Relaxed point defects in NbO3F3K3Tl (I4mm)

Each is one defect in a periodic cell, named by the atoms that it adds and removes. Nearby atoms may have rearranged, and its site needn't be the most stable one. Unless it was free, the lattice is the bulk crystal's, which may come from another functional.

One interstitial H atom (F27HK27Nb9O27Tl9, charge +1), loosely relaxed in r2SCAN+rVV10:
100
Lattice="11.7845 0 0 0 11.7845 0 5.8922 5.8922 12.2661" pbc="T T T"
O 5.916 0.031 0.013
O 9.797 0.17 0.014
O 0.075 1.964 0.048
O 3.901 1.963 0.045
O 7.63 1.965 0.004
O 9.798 3.766 0.014
O 5.917 3.893 0.011
O 1.975 3.975 0.034
O 3.957 5.893 0.046
O 11.7 5.882 0.035
O 5.91 7.865 0.023
O 9.808 7.853 0.025
O 3.951 9.82 0.046
O 11.696 9.829 0.036
O 1.973 11.74 0.032
O 7.865 5.905 0.056
O 1.957 7.857 0.056
O 7.878 9.807 0.057
H 6.669 1.969 0.175
F 7.845 3.895 2.01
F 11.769 3.934 2.038
F 7.864 7.856 2.035
F 11.765 7.856 2.049
F 7.845 11.821 2.01
F 11.767 11.777 2.038
F 3.957 3.919 2.059
F 3.946 7.857 2.052
F 3.956 11.793 2.059
Tl 1.956 1.962 2.157
Tl 9.828 1.965 2.199
Tl 1.974 5.89 2.161
Tl 5.89 5.897 2.195
Tl 9.843 5.902 2.206
Tl 1.974 9.821 2.161
Tl 5.888 9.815 2.194
Tl 9.843 9.809 2.207
Tl 5.773 1.962 2.406
K 11.79 3.925 4.761
K 3.878 3.968 4.788
K 7.877 3.951 4.765
K 3.922 7.858 4.768
K 7.852 7.858 4.762
K 11.807 7.859 4.764
K 3.881 11.746 4.789
K 7.877 11.765 4.763
K 11.79 11.792 4.761
F 5.887 5.89 4.891
F 9.826 5.902 4.883
F 13.746 5.899 4.889
F 5.888 9.826 4.891
F 9.828 9.816 4.884
F 13.746 9.818 4.888
F 5.856 13.752 4.913
F 9.812 13.751 4.901
F 13.751 13.751 4.889
F 3.936 3.923 7.406
F 7.859 3.931 7.411
F 11.782 3.928 7.403
K 5.9 5.898 7.434
K 9.821 5.893 7.425
K 13.755 5.884 7.428
F 3.925 7.855 7.415
F 7.864 7.855 7.411
F 11.795 7.856 7.391
K 5.9 9.812 7.435
K 9.821 9.82 7.426
K 13.755 9.828 7.427
F 3.936 11.786 7.406
F 7.858 11.779 7.411
F 11.782 11.786 7.403
K 5.909 13.748 7.445
K 9.814 13.747 7.437
K 13.748 13.748 7.428
K 11.801 7.856 9.918
K 7.873 7.854 9.987
K 15.725 7.855 9.981
K 7.871 11.777 9.987
K 11.768 11.798 9.96
K 15.766 11.806 9.952
K 7.87 15.717 9.988
K 11.769 15.699 9.96
K 15.761 15.69 9.952
O 13.774 5.838 10.187
O 5.898 5.894 10.205
O 9.836 5.897 10.199
O 5.9 9.816 10.205
O 9.836 9.815 10.199
O 13.777 9.876 10.186
O 5.916 13.749 10.208
O 9.813 13.748 10.209
O 13.755 13.748 10.191
Nb 13.796 5.783 12.027
Nb 5.925 5.896 12.047
Nb 9.853 5.893 12.041
Nb 5.93 9.813 12.047
Nb 9.857 9.817 12.041
Nb 13.799 9.929 12.026
Nb 13.759 13.747 12.03
Nb 5.897 13.747 12.05
Nb 9.83 13.748 12.051

One interstitial H atom (F27HK27Nb9O27Tl9, charge -1), loosely relaxed in r2SCAN+rVV10:
100
Lattice="11.7845 0 0 0 11.7845 0 5.8922 5.8922 12.2661" pbc="T T T"
O 0.043 1.964 0.018
O 7.816 1.964 0.019
O 1.974 3.936 0.008
O 5.885 3.931 0.007
O 0.012 5.887 0.022
O 3.932 5.897 0.01
O 7.845 5.888 0.016
O 0.015 9.824 0.016
O 3.929 9.816 0.01
O 7.849 9.825 0.021
O 1.973 11.784 0.007
O 5.884 11.781 0.007
O 9.821 7.859 0.138
F 3.928 3.929 2.017
F 7.789 3.884 2.021
F 11.855 3.882 2.022
F 3.929 7.856 2.003
F 7.69 7.854 2
F 11.956 7.86 1.998
F 3.931 11.783 2.017
F 7.787 11.832 2.022
F 11.855 11.831 2.02
Tl 1.981 1.959 2.127
Tl 5.875 1.966 2.128
Tl 9.82 1.961 2.143
Tl 1.968 5.871 2.135
Tl 5.892 5.872 2.136
Tl 1.967 9.84 2.134
Tl 5.888 9.838 2.134
Tl 9.822 6.009 2.391
Tl 9.821 9.701 2.392
H 9.826 7.856 3.347
K 3.928 3.924 4.744
K 3.93 7.855 4.738
K 3.93 11.789 4.744
K 7.835 3.883 4.751
K 11.807 3.882 4.75
K 7.776 7.856 4.801
K 11.864 7.861 4.798
K 7.834 11.83 4.751
K 11.805 11.829 4.75
F 5.86 5.879 4.913
F 13.781 5.881 4.915
F 5.86 9.835 4.914
F 13.784 9.832 4.913
F 5.856 13.75 4.93
F 9.821 13.749 4.897
F 13.787 13.747 4.929
F 9.82 5.61 5.022
F 9.817 10.101 5.025
F 3.926 3.936 7.419
F 7.811 3.901 7.435
F 11.829 3.9 7.433
K 5.89 5.885 7.449
F 3.927 7.854 7.411
F 7.844 7.852 7.444
F 11.793 7.852 7.441
K 5.892 9.821 7.449
K 13.748 9.821 7.448
F 3.928 11.769 7.419
F 7.81 11.807 7.435
F 11.829 11.805 7.432
K 9.821 13.746 7.426
K 9.818 5.87 7.481
K 13.748 5.884 7.45
K 9.82 9.836 7.482
K 5.866 13.745 7.463
K 13.772 13.745 7.463
K 7.845 7.853 10.015
K 11.794 7.853 10.014
K 15.711 7.853 10
K 7.834 11.792 10.01
K 11.809 11.798 10.009
K 15.712 11.765 10.006
K 7.833 15.699 10.01
K 11.804 15.7 10.009
K 15.713 15.729 10.004
O 5.894 5.89 10.188
O 9.82 5.882 10.169
O 13.746 5.888 10.19
O 5.895 9.821 10.189
O 9.821 9.829 10.169
O 13.746 9.82 10.187
O 5.828 13.745 10.202
O 9.82 13.747 10.15
O 13.815 13.751 10.203
Nb 5.883 5.884 12.042
Nb 9.818 5.888 12.015
Nb 13.753 5.889 12.043
Nb 5.888 9.818 12.043
Nb 9.822 9.822 12.015
Nb 13.757 9.824 12.041
Nb 9.82 13.747 12
Nb 5.875 13.742 12.055
Nb 13.764 13.75 12.056
O 7.858 13.749 12.219
O 11.784 13.752 12.221
O 15.713 5.95 12.26
O 9.822 7.856 12.264
O 15.713 9.767 12.259
